Relaxed structures from a DFT study of a Si dangling bond (backed by two O and one Si) near the interface of SiO2 on Si(001) (model 2)

They can include metastable forms and reference structures, such as a clean host or a free molecule. Learned potentials proposed many of the starting structures, and made any amorphous part.

A reaction's end (ClH6O84Si167, net moment 1 μB), relaxed in r2SCAN:
258
Lattice="12.1738 0 0 0 12.1738 0 0.0833 -0.0539 29.9199" pbc="T T T"
H 12.13 8.179 0.059
Si 9.072 6.953 0.211
Si 7.023 10.753 0.547
Si 4.106 5.249 0.669
O 7.857 7.944 0.657
Si 0.94 0.41 0.816
O 8.599 5.585 0.939
H 3.53 1.237 1.133
Si 10.055 3.009 1.091
O 3.86 6.801 1.054
Si 11.168 7.756 1.092
O 2.048 11.423 1.145
Si 4.914 1.768 1.234
Si 0.02 4.093 1.221
Si 10.911 11.646 1.256
Si 7.318 8.845 1.938
O 2.987 9.101 1.886
Si 6.148 0.057 2.22
Si 8.732 4.593 2.235
Si 1.134 2.335 2.298
Si 4.735 3.767 2.378
Si 3.541 7.65 2.412
Si 9.921 1.15 2.481
Si 12.055 6.067 2.462
Si 10.996 9.657 2.463
Si 2.515 10.565 2.456
Si 6.739 4.275 3.538
Si 5.589 8 3.502
Si 7.931 0.663 3.639
Si 9.033 9.189 3.617
Si 4.354 11.498 3.617
Si 2.955 3.007 3.682
Si 1.796 6.676 3.702
Si 10.274 5.459 3.821
Si 0.637 10.223 3.827
Si 11.647 1.812 3.873
Si 6.13 6.129 4.896
Si 3.677 1.164 4.975
Si 7.309 2.479 4.99
Si 9.639 7.351 5.041
Si 4.939 9.713 5.014
Si 8.492 10.993 5.016
Si 2.39 4.84 5.051
Si 0.048 12.106 5.127
Si 10.973 3.655 5.156
Si 1.222 8.43 5.165
Si 5.487 1.83 6.348
Si 4.291 5.48 6.306
Si 1.894 0.563 6.415
Si 9.112 3.036 6.423
Si 7.857 6.706 6.402
Si 11.501 7.888 6.429
Si 3.103 9.093 6.4
Si 6.704 10.359 6.402
Si 10.335 11.54 6.401
Si 0.616 4.271 6.484
Si 6.096 0.012 7.735
Si 4.882 3.66 7.713
Si 3.68 7.271 7.743
Si 9.738 1.194 7.757
Si 1.25 2.399 7.767
Si 8.502 4.875 7.761
Si 12.142 6.09 7.813
Si 7.28 8.532 7.766
Si 10.938 9.728 7.777
Si 2.484 10.92 7.77
Si 7.921 0.585 9.107
Si 11.583 1.779 9.111
Si 3.067 3.038 9.11
Si 6.689 4.25 9.12
Si 10.319 5.464 9.15
Si 1.833 6.714 9.117
Si 5.465 7.917 9.128
Si 9.109 9.121 9.122
Si 0.621 10.332 9.109
Si 4.292 11.573 9.117
Si 3.668 1.206 10.487
Si 7.289 2.391 10.461
Si 10.945 3.601 10.456
Si 2.441 4.873 10.451
Si 6.101 6.099 10.47
Si 9.727 7.318 10.486
Si 1.226 8.535 10.5
Si 4.87 9.758 10.486
Si 8.527 10.948 10.486
Si 12.194 12.135 10.502
Si 9.12 2.964 11.804
Si 0.6 4.25 11.784
Si 4.275 5.479 11.806
Si 7.912 6.73 11.847
Si 11.546 7.939 11.848
Si 6.696 10.37 11.835
Si 1.856 0.57 11.865
Si 5.484 1.794 11.861
Si 3.043 9.187 11.858
Si 10.365 11.505 11.864
Si 1.246 2.442 13.135
Si 8.502 4.824 13.087
Si 12.122 6.07 13.125
Si 3.689 7.332 13.125
Si 9.718 1.142 13.199
Si 4.903 3.659 13.171
Si 7.352 8.602 13.21
Si 10.982 9.723 13.315
Si 2.424 10.949 13.335
Si 6.034 12.129 13.255
Si 1.806 6.735 14.365
Si 11.599 1.796 14.451
Si 3.08 3.04 14.494
Si 6.743 4.266 14.523
Si 10.27 5.424 14.462
Si 5.516 7.955 14.494
Si 7.876 0.527 14.58
Si 9.137 9.164 14.693
Si 4.257 11.508 14.732
Si 0.599 10.351 14.759
Si 2.538 4.981 15.686
Si 7.4 2.441 15.846
Si 10.969 3.6 15.78
Si 6.353 6.204 15.805
Si 9.403 7.113 15.863
Si 12.148 0.145 16.02
Si 3.66 1.284 15.954
Si 1.167 8.348 15.952
Si 4.837 9.568 16.082
Si 8.5 10.996 16.131
O 7.866 6.658 16.437
Si 0.607 4.488 16.954
Si 4.222 6.032 17.018
Si 11.497 7.296 17.104
Si 5.562 1.978 17.185
Si 9.348 2.599 17.187
Si 10.101 0.271 17.258
Si 1.792 0.915 17.345
Si 3.208 8.222 17.285
Si 6.735 9.979 17.479
O 12.121 5.863 17.599
O 5.313 3.324 18.066
O 6.013 0.832 18.238
H 2.164 11.959 18.235
Si 1.457 3.004 18.515
O 11.365 8.138 18.481
O 9.124 3.368 18.644
Si 4.271 4.399 18.684
O 3.006 8.532 18.891
O 2.892 3.61 19.031
Si 6.019 11.59 19.005
Si 7.321 8.349 19.196
O 9.877 10.159 19.191
O 8.868 7.806 19.324
Si 10.478 11.646 19.421
O 6.287 7.13 19.515
Si 10.26 8.639 19.524
O 4.534 11.355 19.62
O 0.481 2.927 19.807
O 12.054 11.657 19.861
O 4.895 4.936 20.075
Si 8.895 3.19 20.244
O 7.079 11.667 20.229
O 7.885 1.957 20.491
Si 2.949 8.325 20.501
O 9.648 0.064 20.681
Si 5.393 6.356 20.658
O 2.327 0.01 20.799
O 1.456 7.896 20.943
H 7.345 9.245 20.907
Si 8.108 0.446 21.031
O 10.309 2.865 20.951
O 8.242 4.483 20.975
O 4.086 7.262 20.981
O 10.988 8.62 20.95
Si 3.661 11.265 20.976
Si 11.891 2.731 21.209
O 3.255 9.728 21.224
Si 0.751 12.078 21.177
Si 12.204 7.88 21.716
O 0.164 1.285 21.771
O 11.737 6.338 21.793
O 6.304 5.972 21.942
Cl 7.763 9.202 22.229
O 4.562 11.735 22.224
O 0.112 3.818 22.32
Si 7.344 4.773 22.309
O 0.654 10.947 22.3
H 7.89 0.344 22.474
O 6.594 3.396 22.749
Si 12.015 5.266 22.957
O 0.106 8.601 23.175
O 8.249 5.213 23.583
Si 12.218 10.177 23.566
O 1.162 5.767 23.721
Si 4.601 0.006 23.774
O 4.961 1.575 23.773
O 10.711 10.729 23.799
O 10.818 5.308 24.024
Si 6.122 2.633 24.101
O 3.142 11.89 24.415
Si 9.428 4.789 24.616
O 5.712 11.402 24.636
O 9.559 3.175 24.728
O 7.344 1.84 24.828
O 8.211 10.664 24.85
O 0.97 10.456 24.873
O 3.247 5.198 25.018
O 5.609 6.362 24.976
O 6.313 8.891 25.009
Si 9.742 11.1 25.042
O 5.516 3.747 25.091
O 9.698 0.546 25.226
Si 1.663 5.387 25.194
Si 8.849 1.912 25.438
Si 6.72 10.405 25.384
Si 4.755 5.094 25.507
Si 2.389 10.954 25.49
O 0.981 3.963 25.613
Si 6.045 7.602 25.917
O 3.32 9.691 25.894
O 9.199 5.455 26.077
O 1.292 6.606 26.201
O 10.338 10.188 26.234
O 2.919 2.438 26.562
O 0.455 1.541 26.822
Si 1.383 2.894 26.771
O 7.378 7.24 26.755
O 2.151 11.74 26.88
O 8.775 2.227 27.02
O 4.853 7.894 26.972
O 6.651 10.56 27.013
O 4.736 5.153 27.124
H 3.63 2.638 27.181
Si 8.283 6.016 27.286
Si 3.725 8.988 27.306
O 12.015 8.485 27.501
Si 1.091 7.417 27.592
Si 11.139 9.864 27.585
Si 0.912 0.218 27.677
O 7.313 4.802 27.776
O 2.416 8.289 27.944
O 12.024 11.192 27.885
O 5.431 2.914 28.089
O 1.148 3.677 28.15
Si 5.776 4.505 28.161
O 5.46 0.295 28.297
O 4.397 10.05 28.343
Si 5.806 10.872 28.384
O 9.292 0.145 28.49
Si 8.875 1.712 28.532
O 9.167 6.579 28.527
O 0.914 6.264 28.735
O 10.004 9.777 28.767
Si 5.856 1.674 29.055
O 1.289 0.743 29.168
O 7.454 1.796 29.291
Si 1.311 4.775 29.301
O 9.869 2.645 29.402
O 5.494 5.124 29.619
Si 9.392 11.089 29.582
O 2.882 4.715 29.756

A reaction's end (ClH6O84Si167, net moment 1 μB), relaxed in r2SCAN:
258
Lattice="12.1738 0 0 0 12.1738 0 0.0833 -0.0539 29.9199" pbc="T T T"
H 12.132 8.181 0.055
Si 9.077 6.945 0.21
Si 7.04 10.745 0.545
Si 4.104 5.247 0.663
O 7.86 7.932 0.66
Si 0.936 0.413 0.823
O 8.608 5.573 0.931
O 3.858 6.799 1.049
H 3.533 1.235 1.125
Si 10.065 3.01 1.124
Si 11.171 7.759 1.089
O 2.051 11.429 1.137
Si 4.919 1.762 1.226
Si 0.025 4.098 1.232
Si 10.916 11.647 1.274
Si 7.322 8.841 1.938
O 2.989 9.108 1.876
Si 6.154 0.054 2.214
Si 8.734 4.6 2.243
Si 1.137 2.338 2.304
Si 4.739 3.765 2.367
Si 3.541 7.657 2.403
Si 2.518 10.572 2.449
Si 9.924 1.149 2.499
Si 12.059 6.076 2.463
Si 11 9.656 2.468
Si 6.735 4.287 3.533
Si 5.587 8.009 3.497
Si 7.927 0.671 3.641
Si 9.033 9.198 3.617
Si 4.355 11.506 3.611
Si 2.959 3.017 3.678
Si 1.798 6.69 3.698
Si 10.275 5.476 3.82
Si 0.642 10.236 3.824
Si 11.651 1.822 3.882
Si 6.126 6.142 4.89
Si 3.678 1.176 4.97
Si 7.303 2.494 4.985
Si 2.391 4.854 5.043
Si 9.639 7.366 5.041
Si 4.94 9.724 5.009
Si 8.49 11.004 5.015
Si 0.05 12.116 5.129
Si 10.97 3.672 5.153
Si 1.227 8.446 5.162
Si 5.482 1.85 6.344
Si 4.287 5.501 6.299
Si 1.894 0.582 6.412
Si 9.104 3.058 6.414
Si 7.852 6.725 6.395
Si 11.502 7.912 6.421
Si 3.104 9.112 6.397
Si 6.701 10.377 6.4
Si 10.331 11.558 6.398
Si 0.614 4.294 6.475
Si 6.091 0.035 7.73
Si 9.729 1.22 7.745
Si 4.875 3.684 7.705
Si 3.678 7.291 7.739
Si 1.245 2.423 7.757
Si 8.495 4.899 7.753
Si 12.142 6.117 7.802
Si 7.275 8.55 7.761
Si 10.933 9.748 7.773
Si 2.483 10.94 7.765
Si 7.915 0.616 9.099
Si 11.57 1.817 9.095
Si 3.058 3.069 9.101
Si 6.68 4.281 9.11
Si 10.315 5.501 9.133
Si 1.828 6.739 9.11
Si 5.46 7.943 9.124
Si 9.102 9.143 9.116
Si 0.616 10.36 9.098
Si 4.287 11.602 9.111
Si 7.284 2.428 10.448
Si 10.944 3.649 10.438
Si 2.435 4.901 10.449
Si 12.178 -0.002 10.474
Si 3.659 1.241 10.475
Si 6.093 6.127 10.468
Si 9.716 7.343 10.485
Si 1.215 8.56 10.488
Si 4.862 9.786 10.477
Si 8.519 10.975 10.472
Si 1.828 0.619 11.834
Si 5.477 1.836 11.846
Si 9.116 3.03 11.778
Si 0.591 4.292 11.783
Si 4.266 5.511 11.806
Si 7.898 6.759 11.849
Si 11.537 7.97 11.84
Si 3.029 9.22 11.842
Si 6.688 10.403 11.822
Si 10.357 11.54 11.841
Si 9.725 1.207 13.138
Si 1.239 2.483 13.131
Si 8.486 4.862 13.105
Si 12.111 6.11 13.131
Si 3.674 7.369 13.117
Si 6.026 -0.003 13.23
Si 4.906 3.695 13.173
Si 7.337 8.638 13.203
Si 10.967 9.757 13.298
Si 2.38 10.996 13.284
Si 11.582 1.831 14.432
Si 1.796 6.783 14.372
Si 7.893 0.617 14.502
Si 3.078 3.081 14.486
Si 10.257 5.475 14.473
Si 5.496 7.996 14.485
Si 6.73 4.3 14.557
Si 9.124 9.205 14.678
Si 0.581 10.383 14.741
Si 4.204 11.563 14.659
Si 2.543 5.027 15.677
Si 10.948 3.627 15.767
Si 6.341 6.261 15.822
Si 3.649 1.309 15.932
Si 7.395 2.45 15.869
Si 9.39 7.172 15.885
Si 12.127 0.171 15.997
Si 1.151 8.396 15.966
Si 4.756 9.65 16.002
Si 8.511 11.107 16.026
O 7.855 6.712 16.439
Si 0.605 4.5 16.91
Si 4.205 6.111 17.028
Si 11.495 7.317 17.128
Si 5.525 2.025 17.198
Si 9.35 2.62 17.203
Si 6.613 10.369 17.192
Si 10.099 0.285 17.266
Si 1.779 0.921 17.311
Si 3.196 8.28 17.306
O 12.114 5.866 17.561
O 5.274 3.472 17.9
H 2.148 11.967 18.206
O 5.828 1.044 18.459
Si 1.437 3.005 18.465
O 11.43 8.074 18.559
O 9.119 3.393 18.66
Si 4.226 4.444 18.658
O 3.028 8.519 18.933
O 2.874 3.602 18.983
Si 5.964 11.693 18.976
H 7.161 9.197 19.161
O 9.906 10.085 19.189
Si 10.473 11.591 19.416
Si 10.394 8.622 19.641
O 4.534 11.268 19.614
O 0.44 2.934 19.743
O 9.083 7.668 19.738
O 6.502 6.913 19.866
O 12.043 11.624 19.878
O 4.848 4.855 20.091
Si 7.557 8.117 20.073
O 7.078 11.642 20.156
Si 8.888 3.175 20.255
O 7.897 1.923 20.464
Si 3.009 8.279 20.542
O 9.632 0.001 20.675
Si 5.382 6.192 20.806
O 2.327 12.125 20.77
Si 8.092 0.407 20.992
O 10.303 2.845 20.96
O 8.208 4.437 21.028
O 4.138 7.208 21.018
O 1.546 7.8 21.023
O 11.203 8.783 21.015
Si 3.666 11.222 20.974
Si 11.895 2.739 21.168
Si 0.756 12.066 21.177
O 3.293 9.684 21.275
O 0.2 1.304 21.732
Si 0.132 7.9 21.799
O 11.693 6.407 21.859
Cl 7.497 8.79 22
O 6.141 5.694 22.146
O 0.133 3.858 22.241
O 4.554 11.748 22.212
H 7.847 0.277 22.43
Si 7.336 4.623 22.398
O 0.676 10.989 22.355
O 6.734 3.179 22.824
Si 12.007 5.266 22.951
O 0.231 8.612 23.258
O 8.242 5.154 23.634
Si 0.081 10.191 23.61
O 1.154 5.756 23.723
Si 4.593 -0.039 23.776
O 10.723 10.685 23.814
O 4.949 1.525 23.852
O 10.82 5.219 24.027
Si 6.148 2.531 24.186
O 3.141 11.846 24.423
Si 9.435 4.715 24.642
O 5.711 11.329 24.599
O 9.528 3.098 24.723
O 8.214 10.611 24.786
O 0.956 10.493 24.945
O 7.319 1.729 24.98
O 3.256 5.156 24.992
O 5.604 6.338 24.976
O 6.336 8.845 24.991
Si 9.74 11.041 25.049
O 5.549 3.728 25.08
Si 1.675 5.369 25.188
O 9.701 0.48 25.276
Si 6.735 10.361 25.362
Si 8.858 1.847 25.493
Si 4.761 5.06 25.494
Si 2.401 10.945 25.532
O 0.985 3.951 25.613
Si 6.062 7.566 25.914
O 3.32 9.669 25.916
O 9.233 5.388 26.104
O 1.329 6.59 26.203
O 10.305 10.12 26.248
O 2.935 2.454 26.563
O 7.406 7.198 26.729
O 0.474 1.526 26.808
Si 1.392 2.886 26.772
O 2.192 11.742 26.922
O 4.886 7.88 26.979
O 6.673 10.536 26.99
O 8.851 2.227 27.058
O 4.735 5.124 27.112
H 3.633 2.616 27.206
Si 8.301 5.979 27.289
Si 3.75 8.964 27.32
O 12.043 8.473 27.499
Si 1.114 7.4 27.594
Si 11.15 9.842 27.585
Si 0.919 0.211 27.678
O 7.316 4.78 27.781
O 12.027 11.182 27.845
O 2.446 8.258 27.963
O 5.44 2.896 28.089
O 1.141 3.66 28.154
Si 5.775 4.489 28.157
O 5.497 0.279 28.281
O 4.429 10.033 28.346
Si 5.839 10.855 28.371
O 9.308 0.132 28.51
O 9.173 6.566 28.527
Si 8.904 1.701 28.565
O 0.913 6.249 28.733
O 10.036 9.765 28.788
Si 5.874 1.657 29.052
O 1.263 0.744 29.172
O 7.47 1.793 29.299
Si 1.308 4.762 29.302
O 9.889 2.633 29.438
O 5.489 5.122 29.607
Si 9.412 11.075 29.598
O 2.882 4.706 29.751

A reaction's end (ClH6O84Si167, net moment 1 μB), relaxed in r2SCAN:
258
Lattice="12.1738 0 0 0 12.1738 0 0.0833 -0.0539 29.9199" pbc="T T T"
H 12.124 8.183 0.055
Si 9.07 6.951 0.209
Si 7.021 10.748 0.552
Si 4.104 5.249 0.663
O 7.853 7.939 0.657
Si 0.93 0.408 0.816
O 8.601 5.579 0.929
O 3.861 6.801 1.05
H 3.521 1.233 1.122
Si 10.058 3.009 1.095
Si 11.166 7.756 1.09
O 2.042 11.422 1.137
Si 4.906 1.763 1.224
Si 0.022 4.095 1.219
Si 10.905 11.643 1.258
Si 7.315 8.839 1.941
O 2.987 9.102 1.88
Si 6.143 0.058 2.217
Si 8.732 4.593 2.232
Si 1.132 2.333 2.296
Si 4.734 3.764 2.369
Si 3.539 7.651 2.408
Si 2.511 10.565 2.45
Si 9.919 1.15 2.483
Si 12.055 6.068 2.46
Si 10.992 9.655 2.464
Si 6.737 4.274 3.532
Si 5.586 7.998 3.502
Si 7.928 0.662 3.637
Si 9.031 9.187 3.619
Si 4.349 11.497 3.614
Si 2.955 3.006 3.678
Si 1.796 6.676 3.699
Si 10.274 5.459 3.818
Si 0.636 10.223 3.824
Si 11.646 1.812 3.874
Si 6.129 6.126 4.894
Si 3.677 1.165 4.973
Si 7.307 2.48 4.988
Si 2.391 4.84 5.048
Si 9.639 7.35 5.042
Si 4.939 9.713 5.012
Si 8.491 10.993 5.015
Si 0.049 12.106 5.127
Si 10.972 3.656 5.155
Si 1.223 8.43 5.163
Si 5.487 1.83 6.347
Si 4.291 5.479 6.305
Si 1.895 0.563 6.415
Si 9.112 3.035 6.422
Si 7.856 6.703 6.401
Si 11.502 7.888 6.428
Si 3.104 9.093 6.399
Si 6.704 10.358 6.401
Si 10.335 11.539 6.4
Si 0.617 4.271 6.482
Si 6.097 0.012 7.735
Si 4.883 3.66 7.712
Si 3.681 7.271 7.742
Si 9.739 1.194 7.756
Si 1.251 2.399 7.766
Si 8.502 4.874 7.761
Si 12.144 6.091 7.812
Si 7.28 8.53 7.765
Si 10.939 9.728 7.777
Si 2.485 10.919 7.77
Si 7.923 0.584 9.106
Si 11.585 1.779 9.111
Si 3.069 3.038 9.11
Si 6.69 4.249 9.12
Si 10.322 5.463 9.149
Si 1.835 6.714 9.116
Si 5.466 7.916 9.129
Si 9.11 9.119 9.121
Si 0.623 10.332 9.108
Si 4.294 11.572 9.117
Si 3.67 1.204 10.487
Si 7.292 2.39 10.46
Si 10.949 3.602 10.457
Si 2.445 4.873 10.451
Si 6.103 6.098 10.472
Si 9.729 7.317 10.487
Si 1.228 8.535 10.5
Si 4.873 9.757 10.487
Si 8.529 10.945 10.486
Si 12.196 12.135 10.501
Si 9.123 2.964 11.803
Si 0.606 4.249 11.784
Si 4.277 5.48 11.81
Si 7.914 6.729 11.849
Si 11.549 7.939 11.848
Si 6.699 10.368 11.838
Si 1.858 0.568 11.865
Si 5.488 1.79 11.86
Si 3.046 9.186 11.86
Si 10.367 11.503 11.863
Si 1.254 2.441 13.136
Si 8.504 4.823 13.088
Si 12.129 6.071 13.124
Si 3.694 7.334 13.132
Si 9.719 1.141 13.195
Si 4.908 3.655 13.169
Si 7.355 8.601 13.215
Si 10.983 9.721 13.317
Si 2.428 10.948 13.337
Si 6.038 12.127 13.258
Si 11.602 1.794 14.444
Si 1.81 6.736 14.37
Si 3.091 3.032 14.496
Si 6.744 4.264 14.524
Si 10.276 5.427 14.457
Si 5.521 7.958 14.503
Si 7.881 0.527 14.58
Si 9.139 9.168 14.7
Si 4.263 11.501 14.735
Si 0.602 10.346 14.76
Si 2.551 4.978 15.68
Si 7.402 2.44 15.848
Si 10.971 3.599 15.77
Si 6.359 6.202 15.807
Si 9.407 7.112 15.863
Si 12.152 0.143 16.012
Si 3.674 1.275 15.961
Si 1.168 8.347 15.964
Si 4.853 9.573 16.096
Si 8.492 10.999 16.137
O 7.876 6.642 16.429
Si 0.618 4.473 16.934
Si 4.229 6.029 17.021
Si 11.498 7.278 17.111
Si 10.104 0.282 17.245
Si 5.576 1.968 17.202
Si 9.352 2.604 17.182
Si 1.8 0.901 17.339
Si 3.218 8.222 17.288
Si 6.751 9.959 17.505
O 12.132 5.844 17.584
O 5.315 3.317 18.076
H 2.166 11.944 18.229
O 6.043 0.837 18.265
Si 1.459 2.991 18.499
O 11.362 8.071 18.515
O 9.127 3.366 18.646
Si 4.268 4.392 18.685
O 3.018 8.522 18.899
O 2.887 3.601 19.027
Si 6.038 11.581 19.015
O 9.936 10.165 19.134
Si 7.305 8.393 19.336
O 8.862 7.847 19.413
Si 10.505 11.657 19.399
Si 10.273 8.651 19.53
O 6.311 7.111 19.573
O 4.544 11.367 19.625
O 0.465 2.919 19.78
O 12.075 11.682 19.858
O 4.876 4.928 20.083
Si 8.895 3.184 20.244
O 7.085 11.642 20.26
O 7.898 1.94 20.492
Si 2.958 8.326 20.508
O 9.662 0.039 20.671
Si 5.383 6.338 20.678
O 2.34 0.021 20.809
Si 8.127 0.431 21.028
O 10.308 2.867 20.959
O 8.227 4.469 20.981
O 4.084 7.257 21.005
O 1.463 7.906 20.955
O 11.011 8.683 20.956
Si 3.671 11.27 20.976
Si 11.895 2.744 21.194
O 3.266 9.732 21.226
Si 0.762 12.098 21.18
Si 12.21 7.91 21.721
O 0.179 1.308 21.775
O 11.716 6.376 21.792
O 6.267 5.931 21.978
O 4.567 11.731 22.234
O 0.126 3.852 22.281
Si 7.325 4.738 22.314
O 0.656 10.971 22.308
H 7.932 0.323 22.476
Cl 8.474 8.343 22.611
O 6.582 3.351 22.734
Si 12.002 5.286 22.937
O 0.111 8.622 23.184
H 7.458 8.399 23.408
O 8.213 5.158 23.607
Si 12.213 10.198 23.568
O 1.141 5.786 23.717
Si 4.581 0.003 23.781
O 4.948 1.567 23.804
O 10.707 10.752 23.797
O 10.796 5.295 23.994
Si 6.116 2.624 24.105
O 3.118 11.897 24.413
Si 9.423 4.771 24.616
O 5.678 11.379 24.648
O 9.571 3.16 24.745
O 7.339 1.839 24.841
O 8.188 10.683 24.812
O 0.95 10.473 24.888
O 3.237 5.208 25.008
O 5.593 6.377 24.964
O 6.349 8.876 24.965
Si 9.727 11.097 25.037
O 5.515 3.761 25.074
Si 1.651 5.398 25.184
O 9.686 0.537 25.254
Si 6.715 10.408 25.382
Si 8.844 1.908 25.454
Si 4.745 5.1 25.494
Si 2.372 10.966 25.496
O 0.97 3.974 25.603
Si 6.045 7.601 25.913
O 3.309 9.704 25.892
O 9.206 5.453 26.073
O 1.287 6.615 26.196
O 10.296 10.161 26.225
O 2.914 2.46 26.541
O 7.381 7.238 26.738
O 0.449 1.552 26.813
Si 1.376 2.906 26.76
O 2.144 11.75 26.888
O 8.762 2.231 27.032
O 4.864 7.931 26.957
O 6.645 10.52 27.008
O 4.739 5.165 27.112
H 3.618 2.628 27.178
Si 8.287 6.013 27.279
Si 3.718 9.006 27.304
O 12.013 8.495 27.495
Si 1.086 7.423 27.588
Si 11.121 9.866 27.571
Si 0.893 0.228 27.67
O 7.311 4.805 27.765
O 11.995 11.206 27.846
O 2.418 8.291 27.938
O 5.431 2.915 28.077
O 1.145 3.686 28.141
Si 5.773 4.507 28.151
O 5.497 0.296 28.273
O 4.389 10.066 28.343
Si 5.811 10.868 28.386
O 9.272 0.146 28.496
Si 8.87 1.717 28.543
O 9.162 6.584 28.522
O 0.911 6.27 28.73
O 9.998 9.78 28.763
Si 5.859 1.677 29.048
O 1.263 0.742 29.164
O 7.452 1.82 29.307
Si 1.308 4.78 29.296
O 9.877 2.642 29.404
O 5.49 5.125 29.608
Si 9.386 11.089 29.585
O 2.881 4.72 29.746
